Relaxed surfaces of TiNbSbO6 (Cc)

Miller indices refer to the conventional cell with roughly a = 16.6 Å, b = 4.8 Å, c = 5.5 Å, beta = 92.1°. A slab's termination, or an adsorbate's site, needn't be the most stable one. Unless it was free, the lattice is the bulk crystal's, which may come from another functional.

A (100) slab (4 Nb, 24 O, 4 Sb and 4 Ti atoms), relaxed in r2SCAN with the first 18 atoms held:
36
Lattice="4.8659 0 0 0 5.5263 0 0 0 31.3339" pbc="T T F"
O 0.268 0.73 12.033
O 4.598 3.494 12.033
Ti 3.562 1.639 12.87
Ti 1.304 4.402 12.87
O 2.618 0.232 13.364
O 2.248 2.995 13.364
O 4.456 2.053 14.545
O 0.41 4.817 14.545
Sb 0.962 1.109 15.667
Sb 3.904 3.873 15.667
O 4.47 0.161 16.817
O 0.395 2.924 16.817
O 2.649 2.065 17.916
O 2.216 4.828 17.916
Nb 3.604 0.675 18.627
Nb 1.262 3.438 18.627
O 0.309 1.571 19.293
O 4.557 4.334 19.293
Sb 1.049 4.136 8.096
O 1.878 0.36 8.62
O 2.715 3.316 8.68
O 0.272 2.451 9.532
O 4.713 4.974 9.616
Nb 1.16 0.985 10.272
Nb 3.561 3.636 10.408
O 2.765 1.831 10.996
O 2.122 4.652 11.054
O 2.682 0.433 20.299
O 2.124 3.206 20.357
Ti 1.281 1.496 21.139
Ti 3.685 4.119 21.279
O 0.128 0.08 21.69
O 4.6 2.609 21.796
O 2.159 1.698 22.693
O 3.005 4.66 22.823
Sb 3.891 0.94 23.219

A (100) slab (4 Nb, 24 O, 4 Sb and 4 Ti atoms), relaxed in r2SCAN with the first 14 atoms held:
36
Lattice="4.8659 0 0 0 5.5263 0 0 0 30.2351" pbc="T T F"
O 4.456 2.053 12.296
O 0.41 4.817 12.296
Sb 0.962 1.109 13.418
Sb 3.904 3.873 13.418
O 4.47 0.161 14.568
O 0.395 2.924 14.568
O 2.649 2.065 15.667
O 2.216 4.828 15.667
Nb 3.604 0.675 16.378
Nb 1.262 3.438 16.378
O 0.309 1.571 17.044
O 4.557 4.334 17.044
O 2.701 0.481 18.061
O 2.165 3.244 18.061
O 0.148 2.186 7.242
O 4.718 4.95 7.242
Nb 1.061 0.834 8.13
Nb 3.805 3.597 8.13
O 2.676 1.859 8.514
O 2.19 4.622 8.514
O 0.242 0.714 9.768
O 4.624 3.477 9.768
Ti 3.546 1.729 10.666
Ti 1.32 4.492 10.666
O 2.622 0.224 11.012
O 2.244 2.987 11.012
Ti 1.125 1.434 18.976
Ti 3.741 4.197 18.976
O 4.677 2.752 19.402
O 0.189 5.515 19.402
O 2.043 1.792 20.575
O 2.823 4.555 20.575
Sb 3.285 0.98 21.894
Sb 1.581 3.743 21.894
O 2.911 2.681 22.858
O 1.955 5.444 22.858

A (001) slab (4 Nb, 24 O, 4 Sb and 4 Ti atoms), relaxed in r2SCAN with the first 14 atoms held:
36
Lattice="4.8659 0 0 2.433 8.2807 0 0 0 25.0348" pbc="T T F"
O 2.165 3.76 10.61
Nb 6.128 5.449 10.753
Sb 1.471 0.139 11.099
Ti 3.737 2.951 11.543
O 4.557 4.809 11.669
O 2.843 1.289 12.008
O 2.216 6.201 12.121
O 5.051 2.498 12.914
O 4.47 7.325 12.947
O 2.701 3.843 13.372
Nb 3.604 5.532 13.515
Sb 3.395 0.223 13.86
Ti 1.129 3.034 14.305
O 5.175 4.892 14.431
O 4.273 6.843 7.263
O 4.905 2.359 7.373
O 2.406 3.979 7.608
Nb 3.546 5.285 8.141
Sb 5.549 8.088 8.211
Ti 0.993 2.813 8.621
O 5.072 4.674 8.998
O 1.914 1.098 9.082
O 2.52 6.235 9.326
O 5.218 7.233 10.086
O 4.636 2.369 10.163
O 2.05 1.348 14.821
O 2.678 6.268 14.906
O 4.786 2.401 15.649
O 5.335 7.478 15.872
O 2.222 3.911 16
Nb 6.166 5.688 16.436
Sb 1.677 0.568 16.714
Ti 3.705 3.246 16.797
O 4.771 4.651 17.311
O 2.971 1.729 17.607
O 2.239 6.229 17.765

A (11-1) slab (6 Nb, 36 O, 6 Sb and 6 Ti atoms), relaxed in r2SCAN with the first 22 atoms held:
54
Lattice="7.3633 0 0 -1.7949 8.442 0 0 0 25.1479" pbc="T T F"
Sb 2.924 1.382 10.597
O 1.303 6.109 10.555
Sb 6.269 1.457 10.971
O 6.184 5.169 11.037
O 4.66 2.662 11.129
Nb 0.852 4.617 11.676
Nb 4.473 4.631 11.744
O -0.624 7.696 11.699
O 2.526 3.96 12.014
O 3.731 6.389 11.951
O -0.107 2.904 12.337
O 6.071 0.683 12.813
O 1.694 8.001 13.218
O 0.486 5.62 13.282
Ti -0.192 7.534 13.403
O 4.886 4.256 13.486
Ti 3.374 7.56 13.532
O 1.323 0.921 14
O 5.451 6.828 14.136
Sb -0.292 2.1 14.177
Sb 3.054 2.175 14.551
O 2.969 5.888 14.617
O 1.64 4.064 7.193
Sb 1.723 1.174 7.536
O 5.144 4.004 7.545
O -0.022 1.985 7.716
Nb -0.08 3.989 8.098
Nb 3.406 4.385 8.073
O 2.978 6.257 8.071
O -0.361 5.801 8.405
O 2.946 2.348 8.721
O 1.805 0.076 9.198
O 4.888 7.23 9.694
O 0.473 3.622 9.79
O 3.601 4.761 9.861
Ti 3.089 6.78 9.869
Ti -0.747 6.86 9.997
O 4.476 0.179 10.225
O 1.479 3.389 14.862
O 3.684 8.419 15.242
Nb 4.938 5.339 15.341
O 0.533 7.206 15.277
Nb 1.219 5.346 15.41
O -0.665 4.76 15.609
O 4.126 3.534 15.961
O 2.95 1.29 16.336
O 4.578 6.334 16.836
Ti 0.745 7.835 17.001
Ti 4.236 8.256 16.955
O 1.404 5.89 17.129
O 6.164 1.689 17.166
O -0.879 8.115 17.478
Sb 4.324 2.203 17.605
O 2.588 8.343 17.832

A (31-1) slab (8 Nb, 48 O, 8 Sb and 8 Ti atoms), relaxed in r2SCAN with the first 29 atoms held:
72
Lattice="7.3633 0 0 2.3528 9.8356 0 0 0 26.9165" pbc="T T F"
O 6.015 3.06 11.173
Nb 3.136 1.31 11.563
Nb 6.757 1.347 11.62
Sb 7.56 7.739 11.735
O 3.978 5.022 11.767
O 9.296 9.124 11.765
O 1.812 6.576 11.999
O 4.809 0.821 12.117
Ti 2.092 4.655 12.109
Sb 3.543 7.945 12.056
Ti 5.658 4.726 12.219
O 2.77 2.828 12.693
O 4.53 9.79 12.802
O 7.734 4.264 13.049
O 7.169 1.632 13.38
O 5.807 6.158 13.537
O 5.252 3.563 13.839
O 3.344 7.894 14.053
O 2.799 5.033 14.246
Nb 7.283 3.282 14.636
Nb 3.541 3.32 14.694
O 3.728 1.262 14.838
O 8.125 6.995 14.84
Sb 4.344 9.711 14.808
Sb 5.337 0.082 15.129
O 5.96 8.548 15.072
O 1.594 2.793 15.19
Ti 6.239 6.628 15.182
Ti 2.442 6.699 15.293
O 5.282 1.362 7.61
O 6.301 8.925 7.616
O 2.363 3.733 7.828
O 1.763 1.029 8.031
O 2.456 8.828 7.979
Nb 8.108 9.389 8.395
Nb 4.626 9.087 8.472
O 7.123 3.086 8.704
O 4.698 7.096 8.776
O 4.784 4.465 8.895
Sb 2.901 5.285 8.861
Sb 6.276 5.901 8.902
Ti 5.387 2.501 8.987
Ti 1.506 2.575 8.973
O 7.728 8.002 9.718
O 5.992 0.785 9.795
O 3.583 2.169 9.921
O 5.102 9.464 10.172
O 1.85 4.28 10.326
O 1.099 1.664 10.756
O 6.505 5.911 10.874
O 6.958 4.792 15.675
O 6.381 1.955 15.905
O 4.568 6.143 16.056
O 3.785 3.45 16.531
O 2.775 8.19 16.547
O 2.092 5.628 16.909
O 5.089 0.089 17.071
O 6.946 7.036 17.193
Nb 4.069 5.39 17.841
Sb 6.558 1.838 17.912
O 8.138 3.266 17.897
Nb 7.706 5.333 17.91
O 0.773 0.687 17.962
Sb 2.623 2.45 18.044
O 5.81 4.737 18.181
Ti 7.022 8.534 18.27
Ti 3.088 8.62 18.268
O 5.408 8.962 18.721
O 3.801 6.895 18.808
O 3.154 4.082 18.954
O 8.815 8.674 19.022
O 8.025 5.922 19.482
